Relaxed crystal structures

Ba2PtSiO6 (P-3m1), relaxed in r2SCAN:
{"group": "P-3m1", "cell": {"a": 5.678, "c": 5.113}, "sites": [["Ba", "2d", "1/3", "2/3", 0.2743], ["Pt", "1a", 0, 0, 0], ["Si", "1b", 0, 0, 0.5], ["O", "6i", 0.1441, 0.8559, 0.7167]]}

Ba2PtSiO6 (Pnma), relaxed in r2SCAN:
{"group": "Pnma", "cell": {"a": 9.283, "b": 6.116, "c": 10.683}, "sites": [["Ba", "4c", 0.1182, 0.25, 0.3373], ["Ba", "4c", 0.177, 0.25, 0.7059], ["Pt", "4a", 0, 0, 0], ["Si", "4c", 0.3004, 0.25, 1.0075], ["O", "4c", 0.0113, 0.25, 0.1205], ["O", "4c", 0.9564, 0.25, 0.8788], ["O", "8d", 0.2123, 0.0308, 0.9588], ["O", "4c", 0.3302, 0.25, 0.1558], ["O", "4c", 0.4491, 0.25, 0.9263]]}

Ba2PtSiO6 (R-3m), relaxed in r2SCAN:
{"group": "R-3m", "cell": {"a": 5.647, "c": 28.101}, "sites": [["Ba", "6c", 0, 0, 0.1232], ["Ba", "6c", 0, 0, 0.2899], ["Si", "3a", 0, 0, 0], ["Si", "3b", 0, 0, 0.5], ["Pt", "6c", 0, 0, 0.4097], ["O", "18h", 0.1442, 0.8558, 0.4601], ["O", "18h", 0.1811, 0.8189, 0.629]]}

Ba2TiSiO6 (R-3m), relaxed in r2SCAN:
{"group": "R-3m", "cell": {"a": 5.629, "c": 27.166}, "sites": [["Ba", "6c", 0, 0, 0.1301], ["Ba", "6c", 0, 0, 0.2825], ["Si", "3a", 0, 0, 0], ["Si", "3b", 0, 0, 0.5], ["Ti", "6c", 0, 0, 0.4058], ["O", "18h", 0.1443, 0.8557, 0.4588], ["O", "18h", 0.176, 0.824, 0.6288]]}

Ba2TiSiO6 (P-3m1), relaxed in r2SCAN:
{"group": "P-3m1", "cell": {"a": 5.752, "c": 4.851}, "sites": [["Ba", "2d", "1/3", "2/3", 0.2831], ["Ti", "1a", 0, 0, 0], ["Si", "1b", 0, 0, 0.5], ["O", "6i", 0.1445, 0.8555, 0.7273]]}

Ba2PtSiO6 (P21/c), relaxed in r2SCAN:
{"group": "P2_1/c", "cell": {"a": 6.257, "b": 9.164, "c": 11.206, "beta": 110.75}, "sites": [["Ba", "4e", 0.0646, 0.1762, 0.2981], ["Ba", "4e", 0.4278, 0.1269, 0.6724], ["Pt", "2a", 0, 0, 0], ["Pt", "2b", 0.5, 0, 0], ["Si", "4e", 0.2567, 0.6937, 0.016], ["O", "4e", -0.0094, 0.2176, 0.0382], ["O", "4e", 0.1722, 0.032, 0.8761], ["O", "4e", 0.2302, 0.5497, 0.9281], ["O", "4e", 0.3247, 0.4898, 0.6232], ["O", "4e", 0.3159, 0.6566, 0.1648], ["O", "4e", 0.4706, 0.7174, 0.4974]]}

Ba2PtSiO6 (P21), relaxed in r2SCAN:
{"group": "P2_1", "cell": {"a": 5.871, "b": 5.329, "c": 11.233, "beta": 93.48}, "sites": [["Pt", "2a", 0.0009, 0, 0.0019], ["O", "2a", 0.0037, 0.2412, 0.8653], ["O", "2a", 0.2272, 0.254, 0.0753], ["O", "2a", 0.7767, 0.2524, 0.0632], ["Ba", "2a", 0.4801, 0.3709, 0.8582], ["Ba", "2a", 0.0499, 0.3487, 0.2996], ["Si", "2a", 0.4888, 0.5304, 0.5786], ["O", "2a", 0.5578, -0.181, 0.5299], ["O", "2a", 0.2651, 0.5561, 0.6524], ["O", "2a", 0.7033, 0.4426, 0.6637]]}

Ba2PtSiO6 (Fddd), relaxed in r2SCAN:
{"group": "Fddd", "origin": 1, "cell": {"a": 6.368, "b": 17.831, "c": 21.158}, "sites": [["Ba", "32h", 0.4034, 0.1589, 0.0979], ["Pt", "16e", 0.2478, 0, 0], ["Si", "16f", 0, 0.1579, 0], ["O", "16g", 0, 0, 0.0607], ["O", "16g", 0.5, 0, 0.0613], ["O", "32h", 0.2283, 0.1123, 0.9879], ["O", "32h", 0.0339, 0.2027, 0.0652]]}

Ba2PtSiO6 (P212121), relaxed in r2SCAN:
{"group": "P2_12_12_1", "cell": {"a": 9.277, "b": 6.157, "c": 10.514}, "sites": [["Ba", "4a", 0.1163, 0.2111, 0.5746], ["Ba", "4a", 0.1711, 0.2287, 0.955], ["Pt", "4a", -0.0009, 0.108, 0.2497], ["Si", "4a", 0.3022, 0.3421, 0.2601], ["O", "4a", -0.0008, 0.3642, 0.3743], ["O", "4a", 0.9597, 0.3614, 0.1257], ["O", "4a", 0.2134, 0.1277, 0.2102], ["O", "4a", 0.2144, 0.5686, 0.2239], ["O", "4a", 0.3329, 0.337, 0.4109], ["O", "4a", 0.4489, 0.3582, 0.1765]]}

Ba2PtSiO6 (P41), relaxed in r2SCAN:
{"group": "P4_1", "cell": {"a": 8.531, "c": 10.102}, "sites": [["Pt", "4a", 0.1017, 0.1071, 0.125], ["O", "4a", 0.8782, 0.071, 0.1782], ["O", "4a", 0.0959, 0.8773, 0.0768], ["O", "4a", 0.3341, 0.1431, 0.0737], ["O", "4a", 0.3447, -0.1013, 0.9064], ["Si", "4a", 0.4232, 0.0694, -0.0608], ["O", "4a", 0.6038, 0.0437, -0.0159], ["O", "4a", 0.4136, 0.1964, 0.8189], ["Ba", "4a", 0.7906, 0.8016, 0.0716], ["Ba", "4a", 0.6006, 0.228, 0.185]]}

Ba2PtSiO6 (C2/c), relaxed in r2SCAN:
{"group": "C2/c", "cell": {"a": 10.662, "b": 10.653, "c": 5.695, "beta": 96.64}, "sites": [["Pt", "4e", 0, 0.0599, 0.25], ["Si", "4e", 0, 0.3144, 0.25], ["O", "8f", 0.1048, 0.9409, 0.4689], ["O", "8f", 0.0888, 0.2136, 0.4216], ["O", "8f", 0.0962, 0.3982, 0.1185], ["Ba", "8f", 0.3031, 0.1225, 0.2641]]}

Ba2PtSiO6 (C2/c), relaxed in r2SCAN:
{"group": "C2/c", "cell": {"a": 10.75, "b": 8.975, "c": 6.36, "beta": 102.61}, "sites": [["Ba", "8f", 0.1939, 0.3297, 0.2483], ["Pt", "4a", 0, 0, 0], ["Si", "4e", 0, 0.6823, 0.25], ["O", "8f", 0.0323, 0.2205, 0.5463], ["O", "8f", 0.1217, 0.0228, 0.2964], ["O", "8f", 0.1281, 0.4093, 0.8491]]}

BaSiO3 (Pbcm), relaxed in r2SCAN:
{"group": "Pbcm", "cell": {"a": 5.163, "b": 10.961, "c": 5.124}, "sites": [["Ba", "4d", 0.939, 0.3938, 0.25], ["Si", "4d", 0.4774, 0.1613, 0.25], ["O", "4d", 0.1687, 0.148, 0.25], ["O", "4d", 0.6557, 0.0429, 0.25], ["O", "4c", 0.5709, 0.25, 0]]}
